Relaxed structures from a DFT study of these cases, among others:
- the reaction CaCl* + F* + HCl(g) → CaCl2* + HF(g) at a top Ca atom (originally bonded to 7 F) on CaF2(111)
- the reaction CaCl2* → Ca vacancy + CaCl2(g) at a top Ca atom (originally bonded to 7 F) on CaF2(111)
- the reaction Ca* + 2 F* → Ca vacancy + CaF2(g) at a top Ca atom (originally bonded to 7 F) on CaF2(111)
- the reaction Ca* + 2 F* + 2 HCl(g) → Ca vacancy + CaCl2(g) + 2 HF(g) at a top Ca atom (originally bonded to 7 F) on CaF2(111)
- the etch reaction CaF2(s) + 2 HCl(g) → CaCl2(g) + 2 HF(g) of bulk CaF2 (Fm-3m)
- the reaction CaCl* + F* + SiCl4(g) → CaCl2* + SiFCl3(g) at a top Ca atom (originally bonded to 7 F) on CaF2(111)
- the reaction Ca* + 2 F* + 2 SiCl4(g) → Ca vacancy + CaCl2(g) + 2 SiFCl3(g) at a top Ca atom (originally bonded to 7 F) on CaF2(111)
- a top Ca atom (originally bonded to 7 F) carrying 1 Cl (the surface has 1 F fewer) on CaF2(111)

They can include metastable forms and reference structures, such as a clean host or a free molecule. Learned potentials proposed many of the starting structures, and made any amorphous part.

A slab (Ca36Cl2F70), relaxed in r2SCAN+rVV10 with the first 24 atoms held:
108
Lattice="13.2681 0 0 6.634 11.4905 0 0 0 27.5" pbc="T T F"
F -0.001 0 6.001
F 6.634 0 6
F 3.317 1.915 6
F 9.951 1.915 6.001
F 6.633 3.83 6
F 13.267 3.83 6.002
F 3.317 5.744 6
F 9.951 5.745 6
F 6.634 7.66 6.001
F 13.268 7.66 6.001
F 9.951 9.575 6.001
F 16.585 9.576 6.001
Ca 2.211 -0.001 6.802
Ca 8.845 0 6.802
Ca 5.528 1.914 6.802
Ca 12.162 1.915 6.802
Ca 2.211 3.83 6.802
Ca 8.845 3.83 6.802
Ca 5.528 5.745 6.802
Ca 12.162 5.745 6.802
Ca 8.845 7.66 6.802
Ca 15.479 7.66 6.802
Ca 5.528 9.575 6.802
Ca 12.162 9.575 6.802
F 11.05 0 7.588
F 1.109 1.909 7.596
F 7.741 1.92 7.588
F 4.426 3.832 7.588
F 11.057 3.829 7.586
F 7.741 5.748 7.587
F 14.376 5.74 7.587
F 11.061 7.66 7.597
F 17.689 7.661 7.586
F 7.737 9.579 7.597
F 14.367 9.575 7.596
F 11.053 11.486 7.604
F 5.526 1.91 9.131
F 12.164 1.912 9.129
F 2.218 3.813 9.134
F 8.853 3.844 9.131
F 12.169 5.735 9.134
F 5.536 5.758 9.131
F 8.849 7.666 9.132
F 15.476 7.66 9.129
F 18.785 9.576 9.134
F 15.46 11.488 9.134
F 12.158 9.577 9.151
F 8.849 11.487 9.151
Ca 11.038 0 9.912
Ca 1.112 1.898 9.936
Ca 7.737 1.925 9.912
Ca 4.433 3.833 9.912
Ca 11.063 3.828 9.917
Ca 14.383 5.729 9.912
Ca 7.747 5.758 9.919
Ca 11.067 7.66 9.931
Ca 17.686 7.665 9.917
Ca 7.735 9.583 9.931
Ca 14.356 9.573 9.936
Ca 11.052 11.483 9.953
F 6.62 0.022 10.736
F 3.343 1.914 10.736
F 9.947 1.92 10.69
F 6.64 3.84 10.691
F 13.282 3.8 10.718
F 3.323 5.744 10.689
F 9.967 5.764 10.719
F 13.282 7.632 10.709
F 6.642 7.684 10.72
F 9.939 9.555 10.731
F 16.552 9.573 10.717
F 19.871 11.489 10.709
F 11.005 0.002 12.234
F 7.754 1.955 12.237
F 11.059 3.827 12.231
F 4.45 3.862 12.237
F 14.401 5.702 12.234
F 7.745 5.753 12.233
F 17.686 7.661 12.231
F 1.142 1.844 12.278
F 11.111 7.689 12.287
F 7.738 9.637 12.287
F 14.294 9.571 12.278
F 11.025 11.435 12.328
Ca 9.94 1.938 13.031
Ca 13.289 3.787 13.046
Ca 6.659 3.873 13.034
Ca 3.343 5.748 13.031
Ca 9.971 5.736 13.047
Ca 6.616 7.673 13.047
Ca 16.538 9.571 13.046
Ca 13.147 0 13.052
Ca 6.666 0.083 13.068
Ca 3.373 1.984 13.068
Ca 13.329 7.555 13.053
Ca 9.905 9.495 13.08
F 8.847 0.029 13.814
F 12.124 1.923 13.81
F 5.564 1.976 13.804
F 2.235 3.846 13.814
F 8.857 3.851 13.835
F 12.186 5.685 13.811
F 5.54 5.766 13.835
F 8.82 7.617 13.8
F 15.506 7.63 13.811
F 18.733 9.565 13.811
Cl 2.15 0.025 14.655
Cl 12.215 9.535 14.654

A molecule (CaCl2), relaxed in r2SCAN+rVV10:
3
CaCl2
Ca 0.004 0.011 -0.003
Cl 1.643 -0.944 -1.562
Cl -1.647 0.934 1.565
